Relaxed structures: Mg(0001) on MgO(001) (rock salt structure)

The metal film is strained to fit the substrate, and the learned potential PET-MAD placed it. DFT then relaxed the substrate's upper half and the film's two nearest planes, with the rest of the film rigid.

The substrate's slab alone (44 Mg and 44 O atoms), relaxed in r2SCAN+rVV10:
88
Lattice="2.9665 8.8994 0 -8.8994 5.9329 0 0 0 28.5709" pbc="T T F"
Mg 0 0 5.54
O -1.483 1.483 5.5
Mg -2.966 2.966 5.54
Mg 0 2.966 5.54
O -4.45 4.45 5.5
O -1.483 4.45 5.5
O 1.483 4.45 5.5
Mg -5.933 5.933 5.54
Mg -2.966 5.933 5.54
Mg 0 5.933 5.54
O -7.416 7.416 5.5
O -4.45 7.416 5.5
O -1.483 7.416 5.5
O 1.483 7.416 5.5
Mg -5.933 8.899 5.54
Mg -2.966 8.899 5.54
Mg 0 8.899 5.54
O -4.45 10.383 5.5
O -1.483 10.383 5.5
Mg -5.933 11.866 5.54
Mg -2.966 11.866 5.54
O -4.45 13.349 5.5
O 0 0 7.622
Mg -1.483 1.483 7.622
O -2.966 2.966 7.622
O 0 2.966 7.622
Mg -4.45 4.45 7.622
Mg -1.483 4.45 7.622
Mg 1.483 4.45 7.622
O -5.933 5.933 7.622
O -2.966 5.933 7.622
O 0 5.933 7.622
Mg -7.416 7.416 7.622
Mg -4.45 7.416 7.622
Mg -1.483 7.416 7.622
Mg 1.483 7.416 7.622
O -5.933 8.899 7.622
O -2.967 8.899 7.622
O 0 8.899 7.622
Mg -4.45 10.383 7.622
Mg -1.483 10.383 7.622
O -5.933 11.866 7.622
O -2.966 11.866 7.622
Mg -4.45 13.349 7.622
Mg 0 0 9.72
O -1.483 1.483 9.72
Mg -2.966 2.966 9.72
Mg 0 2.966 9.72
O -4.45 4.45 9.72
O -1.483 4.45 9.72
O 1.483 4.45 9.72
Mg -5.933 5.933 9.72
Mg -2.966 5.933 9.72
Mg 0 5.933 9.72
O -7.416 7.416 9.72
O -4.45 7.416 9.72
O -1.483 7.416 9.72
O 1.483 7.416 9.72
Mg -5.933 8.899 9.72
Mg -2.967 8.899 9.72
Mg 0 8.899 9.72
O -4.45 10.383 9.72
O -1.483 10.383 9.72
Mg -5.933 11.866 9.72
Mg -2.966 11.866 9.72
O -4.45 13.349 9.72
O 0 0 11.841
Mg -1.483 1.483 11.801
O -2.967 2.966 11.841
O 0 2.966 11.841
Mg -4.45 4.45 11.801
Mg -1.483 4.45 11.801
Mg 1.483 4.45 11.801
O -5.933 5.933 11.841
O -2.967 5.933 11.841
O 0 5.933 11.841
Mg -7.416 7.416 11.801
Mg -4.45 7.416 11.801
Mg -1.483 7.416 11.801
Mg 1.483 7.416 11.801
O -5.933 8.899 11.841
O -2.967 8.899 11.841
O 0 8.899 11.841
Mg -4.45 10.383 11.801
Mg -1.483 10.383 11.801
O -5.933 11.866 11.841
O -2.967 11.866 11.841
Mg -4.45 13.349 11.801

The strained film alone (48 Mg atoms), relaxed in r2SCAN+rVV10:
48
Lattice="2.9665 8.8994 0 -8.8994 5.9329 0 0 0 28.5709" pbc="T T F"
Mg -0.248 0.831 13.931
Mg -2.225 3.056 13.931
Mg 0.741 3.798 13.931
Mg -4.203 5.281 13.931
Mg -1.236 6.022 13.931
Mg 1.73 6.764 13.931
Mg -6.18 7.506 13.931
Mg -3.214 8.247 13.931
Mg -0.248 8.989 13.931
Mg -5.192 10.472 13.931
Mg -2.225 11.214 13.931
Mg -4.203 13.439 13.931
Mg -3.975 3.54 16.596
Mg -1.008 4.281 16.596
Mg -5.953 5.765 16.596
Mg -2.986 6.506 16.596
Mg -0.02 7.248 16.596
Mg -7.93 7.989 16.596
Mg -4.964 8.731 16.596
Mg -1.997 9.473 16.596
Mg 0.969 10.214 16.596
Mg -6.941 10.956 16.596
Mg -3.975 11.697 16.596
Mg -5.952 13.922 16.596
Mg -0.271 0.831 19.249
Mg -2.248 3.056 19.249
Mg 0.718 3.798 19.249
Mg -4.226 5.281 19.249
Mg -1.259 6.022 19.249
Mg 1.707 6.764 19.249
Mg -6.203 7.506 19.249
Mg -3.237 8.247 19.249
Mg -0.271 8.989 19.249
Mg -5.215 10.472 19.249
Mg -2.248 11.214 19.249
Mg -4.226 13.439 19.249
Mg -1.919 1.326 21.811
Mg -3.896 3.55 21.811
Mg -0.93 4.292 21.811
Mg -5.874 5.775 21.811
Mg -2.907 6.517 21.811
Mg 0.059 7.258 21.811
Mg -7.851 8 21.811
Mg -4.885 8.742 21.811
Mg -1.919 9.483 21.811
Mg -6.863 10.967 21.811
Mg -3.896 11.708 21.811
Mg -5.874 13.933 21.811
